Relaxed structures: R-3m PtCoO2(0001) on Fm-3m K2Te(111)

4 cells of PtCoO2(0001) on 1 of K2Te(111), with [11-20] along [10-1]; the film is strained by +2.1% and +2.1% in the plane and −0.6% along its normal. The learned potential PET-MAD placed the film on the substrate, for up to three pairs of terminations. DFT then relaxed up to 6 Å on each side of the interface, with the rest of the substrate held and the rest of the film rigid, and the same atoms of each slab alone.

The interface (8 Co, 8 K, 16 O, 8 Pt and 4 Te atoms), relaxed in r2SCAN+rVV10:
44
Lattice="5.7496 0 0 -2.8748 4.9793 0 0 0 40.32" pbc="T T F"
K -0.001 3.322 6.661
Te 0 0.001 7.767
K 2.883 1.669 8.98
K 0 0 11.314
Te 2.875 1.66 12.488
K 0 3.32 13.661
K 2.875 1.66 16.009
Te 0 3.32 17.182
K 0 0 18.356
K 0.037 3.305 20.866
K 2.907 1.647 21.265
Te -2.844 4.967 21.826
Pt 1.403 0.812 23.926
Pt 4.367 0.801 23.922
Pt 0.005 3.319 23.874
Pt 2.875 3.364 23.926
O 1.474 0.841 25.999
O 4.3 0.84 26
O 0.013 3.315 26.04
O 2.886 3.287 25.999
Co -1.425 2.485 26.949
Co 1.45 2.486 26.949
Co -2.863 4.976 26.93
Co 0.012 4.975 26.949
O 0.012 1.649 27.887
O 2.888 1.655 27.893
O -1.431 4.149 27.887
O 1.455 4.149 27.887
Pt 0.012 1.655 29.888
Pt 2.887 1.655 29.888
Pt -1.425 4.145 29.888
Pt 1.45 4.145 29.888
O 0.011 1.655 31.859
O 2.886 1.655 31.859
O -1.427 4.145 31.859
O 1.448 4.145 31.859
Co 1.449 0.827 32.832
Co 4.323 0.827 32.832
Co 0.011 3.317 32.832
Co 2.886 3.317 32.832
O -1.425 2.488 33.678
O 1.45 2.488 33.678
O -2.863 4.978 33.678
O 0.012 4.978 33.678

The strained slab of R-3m PtCoO2(0001) alone (8 Co, 16 O and 8 Pt atoms), relaxed in r2SCAN+rVV10:
32
Lattice="5.7496 0 0 -2.8748 4.9793 0 0 0 23.04" pbc="T T F"
Pt 1.449 0.824 6.684
Pt 4.323 0.824 6.683
Pt 0.011 3.313 6.683
Pt 2.886 3.313 6.684
O 1.452 0.821 8.706
O 4.327 0.821 8.705
O 0.014 3.311 8.705
O 2.89 3.311 8.706
Co -1.423 2.48 9.646
Co 1.452 2.481 9.645
Co -2.86 4.97 9.645
Co 0.015 4.97 9.646
O 0.015 1.651 10.593
O 2.889 1.651 10.593
O -1.423 4.14 10.593
O 1.452 4.14 10.593
Pt 0.014 1.652 12.593
Pt 2.889 1.652 12.593
Pt -1.423 4.141 12.593
Pt 1.452 4.141 12.593
O 0.013 1.651 14.564
O 2.887 1.651 14.564
O -1.425 4.141 14.564
O 1.45 4.141 14.564
Co 1.45 0.824 15.537
Co 4.325 0.824 15.537
Co 0.013 3.313 15.537
Co 2.888 3.313 15.537
O -1.423 2.484 16.384
O 1.451 2.484 16.384
O -2.861 4.974 16.384
O 0.014 4.974 16.384

The interface (8 Co, 8 K, 16 O, 8 Pt and 4 Te atoms), relaxed in r2SCAN+rVV10:
44
Lattice="5.7496 0 0 -2.8748 4.9793 0 0 0 43.2" pbc="T T F"
K -0.001 3.322 7.203
Te 0 0.001 8.309
K 2.883 1.669 9.522
K 0 0 11.856
Te 2.875 1.66 13.03
K 0 3.32 14.203
K 2.875 1.66 16.55
Te 0 3.32 17.724
K 0 0 18.898
K -0.018 3.244 21.465
Te 2.857 4.898 22.421
K 2.854 1.556 24.085
O 1.416 2.367 26.164
O 4.287 2.366 26.165
O -0.024 4.86 26.163
O 2.851 4.858 26.195
Co 1.413 0.708 27.072
Co 4.29 0.707 27.071
Co -0.023 3.197 27.062
Co 2.852 3.199 27.072
O -0.024 1.543 28.032
O 2.851 1.538 28.037
O -1.457 4.025 28.032
O 1.409 4.025 28.032
Pt -0.025 1.538 30.011
Pt 2.85 1.537 30.014
Pt -1.461 4.027 30.011
Pt 1.412 4.027 30.011
O -0.025 1.537 32.013
O 2.85 1.537 32.013
O -1.462 4.027 32.013
O 1.413 4.027 32.013
Co 1.413 2.366 32.953
Co 4.288 2.366 32.953
Co -0.025 4.856 32.953
Co 2.85 4.856 32.953
O 1.413 0.707 33.87
O 4.287 0.707 33.87
O -0.025 3.196 33.87
O 2.85 3.196 33.87
Pt 1.398 0.717 35.943
Pt 4.273 0.717 35.943
Pt -0.039 3.207 35.943
Pt 2.836 3.207 35.943

The strained slab of R-3m PtCoO2(0001) alone (8 Co, 16 O and 8 Pt atoms), relaxed in r2SCAN+rVV10:
32
Lattice="5.7496 0 0 -2.8748 4.9793 0 0 0 23.04" pbc="T T F"
O 1.413 2.361 6.64
O 4.287 2.36 6.64
O -0.025 4.85 6.64
O 2.85 4.85 6.64
Co 1.413 0.701 7.501
Co 4.288 0.7 7.501
Co -0.024 3.19 7.501
Co 2.851 3.19 7.501
O -0.025 1.53 8.476
O 2.85 1.531 8.476
O -1.462 4.02 8.476
O 1.413 4.02 8.476
Pt -0.025 1.53 10.453
Pt 2.85 1.53 10.453
Pt -1.463 4.02 10.453
Pt 1.412 4.02 10.453
O -0.026 1.53 12.453
O 2.849 1.53 12.453
O -1.463 4.02 12.453
O 1.412 4.02 12.453
Co 1.412 2.359 13.393
Co 4.286 2.359 13.393
Co -0.026 4.849 13.393
Co 2.849 4.849 13.393
O 1.411 0.7 14.31
O 4.286 0.7 14.31
O -0.026 3.189 14.31
O 2.849 3.189 14.31
Pt 1.397 0.71 16.384
Pt 4.272 0.71 16.384
Pt -0.04 3.2 16.384
Pt 2.834 3.2 16.384
